Relaxed structures: amorphous Fe63Co21Zr9B7

A learned potential made each cell by melting and quenching, and DFT then relaxed it at 0 K.

A cell of the glass, with its volume free (7 B, 21 Co, 63 Fe and 9 Zr atoms), relaxed in r2SCAN:
100
Lattice="10.7015 0 0 0 10.7015 0 0 0 10.7015" pbc="T T T"
Fe 4.417 10.021 0.019
Co 6.966 5.663 0.061
B 7.518 7.623 0.275
Fe 5.342 7.678 0.507
Co 1.867 9.516 0.52
Zr 2.707 3.816 0.571
Zr 9.191 1.533 0.96
Fe 8.521 9.447 1.02
Co 9.009 4.408 1.055
Fe 0.433 5.676 1.059
Zr 2.709 7.097 1.139
Fe 10.682 8.148 1.063
Fe 2.945 0.788 1.315
Fe 6.934 3.299 1.334
Fe 4.801 2.213 1.567
Co 8.916 6.771 1.645
Fe 4.978 5.333 1.845
Fe 6.311 10.297 1.794
Fe 0.253 10.512 1.983
B 1.293 1.709 2.067
Fe 0.353 3.545 2.076
Fe 6.919 7.845 2.333
Fe 3.757 9.352 2.37
Co 7.291 5.301 2.55
B 4.861 7.483 2.551
B 6.641 1.571 2.781
Co 1.882 5.321 2.953
Co 2.745 2.893 3.051
Fe 8.34 2.908 3.138
Fe 1.495 8.716 3.206
Fe 9.386 8.822 3.202
Fe 8.574 0.398 3.333
Co 9.592 4.876 3.33
Fe 0.086 6.815 3.396
Fe 4.655 0.754 3.493
Fe 5.589 3.432 3.55
Co 2.205 0.575 3.601
Fe 10.666 1.853 3.642
B 6.56 0.126 3.918
Fe 3.383 7.171 3.894
Co 5.546 9.004 3.878
Fe 5.648 6.175 4.158
Co 8.116 7.076 4.37
Fe 3.546 4.748 4.466
Co 0.257 10.309 4.458
Co 7.445 4.492 4.689
Co 0.851 4.183 4.766
Fe 6.947 1.918 5.03
Fe 3.73 2.203 5.062
Fe 7.828 9.718 5.248
Fe 9.381 3.078 5.273
Fe 1.613 6.631 5.42
Fe 10.305 8.232 5.448
Zr 3.146 9.621 5.395
Fe 9.532 5.658 5.722
Fe 9.477 0.649 5.885
Fe 5.919 8.179 5.935
Fe 5.516 0.219 6.006
Fe 5.241 3.875 6.105
Zr 1.2 1.741 6.159
Fe 6.798 5.951 6.297
Fe 2.482 4.027 6.564
B 0.774 5.25 6.59
Zr 4.098 6.374 6.836
Fe 8.272 7.756 6.829
Fe 0.676 9.864 6.812
Co 7.747 3.752 6.882
B 9.311 2.396 7.176
Fe 7.664 1.166 7.262
Fe 3.784 1.673 7.32
Fe 2.055 8.038 7.43
Fe 10.48 6.911 7.592
Co 6.97 9.512 7.674
Co 9.336 9.709 7.692
Fe 10.37 4.035 7.762
Fe 4.579 9.03 7.81
Fe 5.864 2.499 8.193
Fe 8.343 5.776 8.154
Fe 6.099 4.926 8.4
Fe 3.886 3.939 8.495
Fe 10.267 1.368 8.645
Co 6.296 7.31 8.564
Co 5.454 0.288 8.666
Fe 1.816 2.704 8.683
Zr 2.328 10.544 8.774
Zr 1.71 5.616 8.921
Fe 8.174 0.2 9.412
Zr 8.148 3.293 9.418
Co 3.403 8.015 9.47
Fe 0.785 8.108 9.484
Co 8.792 8.163 9.472
Fe 3.926 1.765 9.865
Fe 4.407 5.915 9.879
Fe 9.74 5.938 9.94
Fe 6.589 9.275 10.067
Fe 10.422 10.158 10.144
Fe 0.062 3.629 10.186
Fe 5.389 3.733 10.384
Fe 6.373 1.281 10.656
Fe 1.105 1.483 10.671

A cell of the glass, with its volume free (7 B, 21 Co, 63 Fe and 9 Zr atoms), relaxed in r2SCAN:
100
Lattice="10.7077 0 0 0 10.7077 0 0 0 10.7077" pbc="T T T"
Co 7.753 3.638 0.228
Co 7.979 8.148 0.181
Zr 4.902 3.511 0.257
Co 2.214 9.9 0.428
Fe 6.499 5.82 0.529
Fe 1.822 3.287 0.756
Fe 10.565 10.252 0.888
Fe 3.946 6.148 0.989
Co 4.709 9.982 1.01
Fe 8.692 1.442 1.201
Fe 6.217 1.363 1.28
Fe 9.926 3.701 1.31
B 1.843 5.348 1.339
Fe 1.656 7.376 1.407
B 3.565 8.357 1.379
Fe 3.434 1.263 1.455
B 8.373 5.094 1.641
Fe 7.559 9.962 1.613
Fe 10.364 6.166 1.846
Fe 0.737 1.527 1.998
Fe 5.662 7.949 2.158
Co 3.372 4.108 2.294
Fe 9.819 8.451 2.342
Fe 7.775 6.893 2.447
Fe 7.274 3.59 2.604
Fe 5.542 5.299 2.854
Zr 1.806 9.747 2.962
Co 5.076 2.665 3.09
Fe 9.651 0.007 3.199
Fe 9.496 2.417 3.369
Zr 4.972 10.525 3.385
Zr 1.018 4.121 3.522
Co 9.255 4.875 3.506
Zr 3.317 6.841 3.501
Fe 7.306 1.263 3.593
Fe 2.861 1.936 3.645
Co 7.782 9.354 3.814
Co 0.553 7.037 3.939
Co 9.059 7.383 4.412
Fe 0.658 1.316 4.467
Fe 6.157 7.669 4.624
Fe 3.688 4.282 4.684
Fe 7.355 5.531 4.667
B 5.237 5.736 4.892
Fe 5.95 3.686 5.082
Fe 8.296 3.253 5.164
Fe 0.191 9.581 5.229
Fe 2.652 0.114 5.367
Co 2.011 8.015 5.437
Fe 4.249 8.971 5.424
Fe 6.563 10.623 5.511
Fe 9.091 0.898 5.631
Fe 4.505 1.788 5.576
Fe 9.878 5.366 5.72
Fe 1.73 5.548 5.726
Fe 2.075 2.793 5.862
Fe 8.598 9.145 5.985
Fe 3.88 6.721 6.242
Fe 10.385 3.088 6.4
Fe 8.057 6.88 6.552
Co 0.801 0.885 6.766
Co 6.59 2.104 6.76
Co 5.907 5.873 6.824
Fe 10.655 7.501 6.755
Fe 6.415 8.59 6.967
B 8.491 2.43 7.22
Fe 7.788 4.468 7.164
Fe 4.844 10.474 7.238
Zr 3.786 3.998 7.509
Co 7.785 0.105 7.598
Fe 2.969 1.259 7.614
Zr 2.122 9.278 7.569
Co 10.168 9.866 7.633
Fe 0.777 4.881 7.805
Fe 2.258 6.639 8.041
Co 9.814 1.391 8.221
Fe 4.542 8.077 8.233
Fe 9.436 6.081 8.348
Fe 8.558 8.423 8.424
Co 1.21 2.743 8.503
Fe 5.199 1.711 8.644
Co 6.22 4.008 8.81
Fe 9.415 3.699 8.876
Fe 6.869 6.819 8.859
Fe 4.681 5.867 9.233
Fe 0.974 0.245 9.35
Fe 7.607 1.918 9.33
B 7.816 5.022 9.344
Fe 3.698 10.3 9.413
Zr 6.381 9.937 9.629
Co 2.843 1.839 9.926
Fe 2.571 5.014 9.893
Zr 0.132 8.018 9.937
Fe 9.023 10.492 9.865
Fe 2.937 7.831 10.045
Fe 0.329 4.981 10.289
Fe 10.57 2.02 10.421
B 4.743 1.003 10.548
Co 5.233 7.834 10.604
Fe 8.917 5.995 10.665

A cell of the glass, with its volume free (7 B, 21 Co, 63 Fe and 9 Zr atoms), relaxed in r2SCAN:
100
Lattice="10.7087 0 0 0 10.7087 0 0 0 10.7087" pbc="T T T"
B 4.678 1.385 0.302
Fe 4.298 9.987 0.344
Fe 9.055 10.484 0.364
Co 9.105 2.171 0.731
Fe 3.863 3.37 0.717
Co 2.736 1.2 0.927
Co 9.149 7.893 0.872
Fe 2.927 5.512 1.028
Fe 0.31 6.047 1.059
Zr 6.775 9.041 1.203
Co 0.374 9.249 1.227
Zr 8.397 5.008 1.264
Fe 6.425 2.662 1.358
Zr 1.036 3.396 1.748
Fe 2.128 7.677 1.669
Fe 6.166 6.589 1.861
Fe 5.274 0.511 2.103
Fe 7.769 0.723 2.189
Fe 10.506 0.789 2.189
Fe 2.479 9.934 2.308
Fe 5.391 4.496 2.515
Co 4.495 8.86 2.587
B 3.216 4.412 2.7
Fe 9.063 9.433 2.666
Fe 4.036 2.519 2.958
Fe 8.977 2.701 3.041
Fe 3.945 6.571 3.099
Fe 10.465 7.462 3.103
Fe 2.128 1.231 3.32
Co 1.635 5.68 3.322
Fe 7.908 7.302 3.292
Fe 10.085 5.002 3.439
B 5.871 7.829 3.648
Fe 6.38 1.878 3.874
Fe 0.472 10.025 3.925
Fe 7.607 4.397 3.993
Co 2.126 8.007 3.962
Fe 6.76 9.815 4.014
Fe 4.314 0.111 4.19
Co 8.8 0.396 4.28
Co 10.687 1.937 4.456
Fe 1.86 3.44 4.48
Fe 5.987 5.995 4.517
Fe 3.883 4.614 4.592
B 2.56 9.907 4.554
Fe 9.187 8.74 5.029
Fe 8.773 6.233 5.267
Fe 3.893 2.181 5.36
Co 0.25 7.118 5.367
Co 5.957 3.543 5.49
Fe 1.82 0.903 5.596
Fe 10.401 4.056 5.582
Zr 4.175 8.038 5.638
Fe 2.238 5.976 5.675
Fe 6.852 7.953 5.696
Fe 5.879 0.537 6.027
Zr 8.251 2.162 6.044
Co 1.295 9.16 5.952
Fe 10.221 0.145 6.23
B 6.735 5.812 6.433
Fe 4.651 5.206 6.696
Fe 7.891 9.982 6.704
Fe 3.638 10.513 6.652
Co 8.353 4.601 6.766
Fe 0.625 2.232 7.147
Fe 2.499 3.821 7.059
B 2.745 1.583 7.371
Co 9.879 8.751 7.381
Fe 4.714 2.412 7.508
Fe 8.085 7.222 7.609
Zr 0.124 5.579 7.687
Fe 1.299 8.007 7.88
Fe 1.366 10.568 7.929
Fe 6.443 4.054 7.989
Fe 3.058 6.36 8.039
Co 6.82 1.331 8.166
Fe 9.417 3.004 8.324
Fe 5.804 6.521 8.319
Co 3.457 8.765 8.424
Zr 5.9 9.338 8.458
Fe 9.06 0.525 8.558
B 0.795 3.423 8.812
Fe 3.852 0.54 9.067
Co 4.168 4.579 9.056
Fe 8.239 5.194 9.133
Fe 2.693 2.61 9.256
Fe 8.273 9.004 9.344
Fe 10.591 9.232 9.59
Co 5.357 2.633 9.684
Fe 9.825 6.889 9.672
Co 1.897 4.773 9.837
Fe 7.66 2.971 9.899
Fe 1.595 7.14 10.04
Zr 0.552 1.252 10.121
Co 7.197 7.034 10.147
Co 10.219 4.229 10.196
Fe 2.136 9.525 10.291
Fe 6.686 0.667 10.478
Fe 5.978 4.883 10.606
Zr 4.35 7.31 10.62

A cell of the glass, with its volume free (7 B, 21 Co, 63 Fe and 9 Zr atoms), relaxed in r2SCAN:
100
Lattice="10.7148 0 0 0 10.7148 0 0 0 10.7148" pbc="T T T"
Fe 10.032 10.494 0.407
Co 6.094 0.416 0.478
Fe 1.662 1.12 0.518
Zr 4.496 4.961 0.467
Fe 1.721 5.784 0.678
B 1.748 7.826 0.672
Fe 7.824 9.246 0.7
Fe 7.295 5.101 0.806
Fe 9.728 5.614 0.867
Fe 6.098 7.191 0.896
Fe 10.312 8.062 1.144
Co 8.134 1.052 1.322
Fe 5.03 9.147 1.258
Fe 0.717 3.71 1.447
Fe 2.74 9.508 1.402
Co 8.777 3.425 1.541
Fe 3.048 3.006 1.687
Fe 4.233 0.735 1.903
Fe 10.437 1.647 2.077
Fe 3.821 7.175 2.185
Zr 6.057 2.74 2.298
Fe 8.198 7.434 2.356
Fe 0.7 10.061 2.456
Fe 9.148 10.075 2.644
B 8.451 5.244 2.695
Co 1.542 7.824 2.694
Co 6.328 5.731 2.858
Fe 2.184 5.406 2.977
Fe 10.539 6.119 3.019
Co 2.311 0.919 3.123
Zr 6.619 10.149 3.101
Fe 4.294 4.608 3.229
B 3.741 2.42 3.522
Co 8.379 1.708 3.578
Fe 3.673 9.454 3.615
Fe 9.906 3.81 3.687
Fe 1.773 3.191 3.817
Fe 5.781 7.748 3.977
Fe 10.071 8.266 3.973
Fe 7.524 3.986 4.244
Co 4.979 1.033 4.257
Fe 0.235 1.342 4.344
B 0.933 4.973 4.51
Fe 8.345 6.44 4.539
B 6.559 2.234 4.847
Fe 1.65 7.073 4.843
Co 1.313 9.726 4.759
Fe 3.986 6.406 4.942
Co 9.465 10.407 4.932
Fe 4.704 3.417 5.186
Fe 7.311 0.419 5.538
Fe 6.273 5.641 5.474
Co 7.771 8.606 5.471
Fe 5.292 9.767 5.526
Co 10.43 6.029 5.618
Zr 2.862 1.126 5.764
Fe 8.925 2.226 5.788
Fe 0.324 3.395 5.811
Fe 3.144 8.772 5.91
Fe 2.561 4.631 6.001
Fe 8.66 4.694 6.39
Fe 5.421 1.393 6.632
Fe 0.424 0.811 6.651
Fe 6.604 3.509 6.684
Zr 10.591 8.558 6.681
Zr 5.574 7.654 7.108
Fe 2.401 6.898 7.186
Fe 8.974 0.005 7.275
Co 4.611 5.235 7.321
Fe 8.353 7.028 7.432
Fe 0.3 5.135 7.594
B 6.779 5.445 7.563
Co 6.756 10.121 7.608
Fe 1.605 3.012 7.762
Fe 3.99 3.011 7.828
Fe 4.341 10.013 7.832
Fe 2.026 9.541 7.868
Co 10.026 2.637 7.987
Fe 7.747 2.048 8.126
Fe 2.599 1.073 8.787
Fe 2.647 5.124 8.75
Fe 0.039 0.379 8.926
Fe 5.636 1.107 8.965
Fe 5.896 3.924 9.021
Zr 8.55 4.666 9.162
Fe 9.22 8.976 9.183
Co 6.259 6.364 9.355
Zr 0.425 7.051 9.375
B 0.817 2.196 9.516
Fe 6.181 9.011 9.608
Fe 8.039 0.295 9.664
Fe 0.397 4.229 9.82
Zr 3.649 7.698 9.824
Co 2.466 3.277 10.124
Fe 1.345 9.542 10.216
Fe 3.893 10.466 10.213
Co 8.272 7.204 10.342
Co 9.715 2.148 10.443
Co 7.094 2.559 10.484
Co 4.427 2.168 10.614
